Relaxed structures: Pm-3m FeRh(110) on Pm-3m SrHg(100)

6 cells of FeRh(110) on 5 of SrHg(100), with [001] along [012]; the film is strained by +4.6% and −1.4% in the plane and −1.8% along its normal. The learned potential PET-MAD placed the film on the substrate, for up to three pairs of terminations. DFT then relaxed up to 6 Å on each side of the interface, with the rest of the substrate held and the rest of the film rigid, and the same atoms of each slab alone.

The interface (36 Fe, 15 Hg, 36 Rh and 15 Sr atoms), relaxed in r2SCAN+rVV10:
102
Lattice="3.9486 7.8972 0 -7.8972 3.9486 0 0 0 35.84" pbc="T T F"
Sr -3.948 3.946 6.903
Sr 0.001 3.946 6.903
Sr -3.948 7.894 6.903
Sr 0.001 7.894 6.903
Sr -3.948 11.843 6.903
Hg -1.974 1.975 8.762
Hg -5.922 5.923 8.762
Hg -1.974 5.923 8.762
Hg 1.975 5.923 8.762
Hg -1.974 9.872 8.762
Sr -7.896 3.947 10.789
Sr -3.948 3.947 10.789
Sr 0.001 3.947 10.789
Sr -3.948 7.896 10.789
Sr 0.001 7.896 10.789
Hg -1.904 2.106 12.81
Hg 2.023 5.786 12.793
Hg -2.054 5.884 12.788
Hg -2.046 9.917 12.776
Hg -5.89 5.975 12.921
Sr 0.003 7.95 14.321
Sr -3.948 11.742 14.706
Sr -0.072 3.952 14.962
Sr -3.819 4.112 15.012
Sr -4.117 7.971 15.193
Hg -1.687 9.766 16.224
Hg -2.066 1.74 16.332
Hg -6.135 5.737 16.414
Hg -1.704 6.317 16.433
Hg 1.626 6.271 16.367
Fe -3.683 2.49 18.475
Fe 1.629 3.287 18.542
Fe -7.624 4.432 18.487
Fe -1 7.848 18.519
Fe -4.898 9.695 18.547
Rh -1.002 2.811 18.629
Fe -2.403 4.992 18.552
Rh 0.244 5.469 18.623
Rh -3.651 7.409 18.59
Rh 1.617 8.07 18.637
Rh -4.949 4.746 18.651
Rh -2.384 10.086 18.72
Fe -1.693 1.511 20.636
Fe -0.384 4.142 20.637
Rh -6.958 5.79 20.642
Fe -4.33 6.12 20.615
Rh -1.699 6.436 20.639
Fe 0.925 6.772 20.641
Fe -3.027 8.717 20.645
Fe -5.645 3.496 20.677
Rh -3.011 3.795 20.684
Rh 2.237 4.479 20.682
Rh 3.558 7.119 20.677
Rh -0.382 9.071 20.676
Fe -3.676 2.49 22.747
Rh -1.043 2.825 22.748
Fe -7.619 4.48 22.737
Fe -2.356 5.134 22.737
Rh 0.272 5.457 22.749
Fe -6.312 7.095 22.742
Rh -3.68 7.427 22.747
Fe -1.048 7.752 22.736
Rh 1.588 8.09 22.747
Fe -4.985 9.737 22.742
Rh -2.362 10.06 22.75
Rh -4.985 4.804 22.751
Fe -1.71 1.513 24.833
Fe -5.659 3.487 24.833
Rh -3.026 3.816 24.833
Fe -0.394 4.145 24.833
Rh -6.975 5.791 24.833
Fe -4.342 6.12 24.833
Rh -1.71 6.449 24.833
Fe 0.922 6.778 24.833
Rh -5.659 8.423 24.833
Fe -3.026 8.752 24.833
Rh -0.394 9.081 24.833
Rh -4.343 11.055 24.833
Fe -3.684 2.5 26.906
Rh -1.052 2.829 26.906
Fe -7.633 4.474 26.906
Rh -5.001 4.803 26.906
Fe -2.368 5.133 26.906
Rh 0.264 5.462 26.906
Fe -6.317 7.107 26.906
Rh -3.684 7.436 26.906
Fe -1.052 7.765 26.906
Rh 1.58 8.094 26.906
Fe -5.001 9.739 26.906
Rh -2.368 10.068 26.906
Fe -1.71 1.513 28.979
Fe -5.659 3.487 28.979
Rh -3.026 3.816 28.979
Fe -0.394 4.145 28.979
Rh -6.975 5.791 28.979
Fe -4.342 6.12 28.979
Rh -1.71 6.449 28.979
Fe 0.922 6.778 28.979
Rh -5.659 8.423 28.979
Fe -3.026 8.752 28.979
Rh -0.394 9.081 28.979
Rh -4.343 11.055 28.979

The strained slab of Pm-3m FeRh(110) alone (36 Fe and 36 Rh atoms), relaxed in r2SCAN+rVV10:
72
Lattice="3.9486 7.8972 0 -7.8972 3.9486 0 0 0 24" pbc="T T F"
Fe 0.221 0.578 6.729
Fe -3.727 2.552 6.729
Fe 1.537 3.211 6.729
Fe -2.411 5.185 6.729
Fe 2.853 5.843 6.729
Fe -1.095 7.817 6.729
Rh -1.097 2.882 6.877
Rh -5.046 4.857 6.877
Rh 0.219 5.515 6.877
Rh -3.729 7.489 6.877
Rh 1.535 8.147 6.877
Rh -2.413 10.122 6.877
Fe -1.75 1.564 8.838
Rh 0.882 1.893 8.85
Fe -5.699 3.538 8.838
Rh -3.066 3.867 8.85
Fe -0.434 4.196 8.838
Rh 2.199 4.525 8.85
Fe -4.383 6.17 8.838
Rh -1.75 6.499 8.85
Fe 0.882 6.829 8.838
Rh 3.515 7.157 8.85
Fe -3.066 8.803 8.838
Rh -0.434 9.132 8.85
Fe 0.225 0.576 10.945
Fe -3.723 2.55 10.945
Rh -1.091 2.88 10.949
Fe 1.541 3.208 10.945
Rh -5.04 4.854 10.949
Fe -2.407 5.183 10.945
Rh 0.225 5.512 10.949
Fe 2.858 5.841 10.945
Rh -3.724 7.486 10.949
Fe -1.091 7.815 10.945
Rh 1.541 8.144 10.949
Rh -2.407 10.119 10.949
Fe -1.751 1.564 13.036
Rh 0.881 1.893 13.036
Fe -5.699 3.538 13.036
Rh -3.067 3.867 13.036
Fe -0.435 4.197 13.036
Rh 2.198 4.526 13.036
Fe -4.383 6.171 13.036
Rh -1.751 6.5 13.036
Fe 0.881 6.829 13.036
Rh 3.514 7.158 13.036
Fe -3.067 8.803 13.036
Rh -0.435 9.132 13.036
Fe 0.223 0.577 15.109
Fe -3.725 2.551 15.109
Rh -1.093 2.88 15.109
Fe 1.54 3.209 15.109
Rh -5.041 4.855 15.109
Fe -2.409 5.184 15.109
Rh 0.223 5.513 15.109
Fe 2.856 5.842 15.109
Rh -3.725 7.487 15.109
Fe -1.093 7.816 15.109
Rh 1.54 8.145 15.109
Rh -2.409 10.119 15.109
Fe -1.751 1.564 17.182
Rh 0.881 1.893 17.182
Fe -5.699 3.538 17.182
Rh -3.067 3.867 17.182
Fe -0.435 4.197 17.182
Rh 2.198 4.526 17.182
Fe -4.383 6.171 17.182
Rh -1.751 6.5 17.182
Fe 0.881 6.829 17.182
Rh 3.514 7.158 17.182
Fe -3.067 8.803 17.182
Rh -0.435 9.132 17.182

The interface (36 Fe, 15 Hg, 36 Rh and 15 Sr atoms), relaxed in r2SCAN+rVV10:
102
Lattice="3.9486 7.8972 0 -7.8972 3.9486 0 0 0 36" pbc="T T F"
Hg -1.974 1.969 6.554
Hg -5.923 5.918 6.554
Hg -1.974 5.918 6.554
Hg 1.974 5.918 6.554
Hg -1.974 9.866 6.554
Sr -3.949 3.946 8.427
Sr -0.001 3.946 8.427
Sr -3.949 7.895 8.427
Sr 0 7.895 8.427
Sr 3.948 7.895 8.427
Hg -1.973 1.978 10.374
Hg -5.922 5.926 10.374
Hg -1.973 5.926 10.374
Hg 1.975 5.926 10.374
Hg -1.973 9.875 10.374
Sr -7.893 3.952 12.414
Sr -3.959 3.962 12.407
Sr -0.008 3.959 12.398
Sr -3.943 7.9 12.391
Sr 0.015 7.891 12.407
Hg -1.987 1.988 14.328
Hg -1.982 5.941 14.369
Hg 2.008 5.878 14.382
Hg -5.951 5.991 14.36
Hg -1.95 9.843 14.35
Sr -7.869 3.943 16.396
Sr -4.052 3.984 16.386
Sr 0.131 7.857 16.436
Sr -0.128 3.97 16.472
Sr -3.868 7.916 16.459
Fe 2.606 5.658 19.017
Fe -3.939 2.309 19.129
Rh -1.322 2.665 19.148
Fe 1.37 2.965 19.11
Fe -2.565 5.023 19.051
Fe -1.379 7.578 19.142
Rh -2.644 9.908 19.109
Rh -5.234 4.629 19.19
Rh 0.032 5.331 19.189
Rh 1.324 7.948 19.224
Fe 0.005 0.391 19.257
Rh -3.964 7.255 19.253
Fe -1.969 1.371 21.206
Fe -5.917 3.313 21.177
Rh -3.28 3.658 21.214
Fe -0.657 3.985 21.172
Rh 1.974 4.322 21.219
Fe -4.607 5.942 21.225
Rh -1.965 6.283 21.249
Fe 0.669 6.614 21.212
Rh 3.304 6.926 21.24
Fe -3.281 8.618 21.19
Rh -0.662 8.925 21.231
Rh 0.661 1.704 21.259
Fe 0.003 0.363 23.321
Fe -3.94 2.346 23.308
Rh -1.309 2.676 23.32
Fe 1.328 3.013 23.323
Rh -5.264 4.639 23.32
Fe -2.632 4.966 23.316
Rh 0.002 5.3 23.319
Fe 2.635 5.625 23.319
Rh -3.939 7.279 23.317
Fe -1.308 7.608 23.318
Rh 1.324 7.936 23.319
Rh -2.625 9.909 23.321
Fe -1.968 1.354 25.407
Rh 0.665 1.683 25.407
Fe -5.916 3.328 25.407
Rh -3.284 3.657 25.407
Fe -0.651 3.986 25.407
Rh 1.981 4.315 25.407
Fe -4.6 5.96 25.407
Rh -1.967 6.289 25.407
Fe 0.665 6.618 25.407
Rh 3.297 6.948 25.407
Fe -3.284 8.593 25.407
Rh -0.651 8.922 25.407
Fe 0.007 0.366 27.48
Fe -3.942 2.341 27.48
Rh -1.309 2.67 27.48
Fe 1.323 2.999 27.48
Rh -5.258 4.644 27.48
Fe -2.626 4.973 27.48
Rh 0.007 5.302 27.48
Fe 2.639 5.631 27.48
Rh -3.942 7.277 27.48
Fe -1.309 7.606 27.48
Rh 1.323 7.935 27.48
Rh -2.626 9.909 27.48
Fe -1.968 1.354 29.553
Rh 0.665 1.683 29.553
Fe -5.916 3.328 29.553
Rh -3.284 3.657 29.553
Fe -0.651 3.986 29.553
Rh 1.981 4.315 29.553
Fe -4.6 5.96 29.553
Rh -1.967 6.289 29.553
Fe 0.665 6.618 29.553
Rh 3.297 6.948 29.553
Fe -3.284 8.593 29.553
Rh -0.651 8.922 29.553
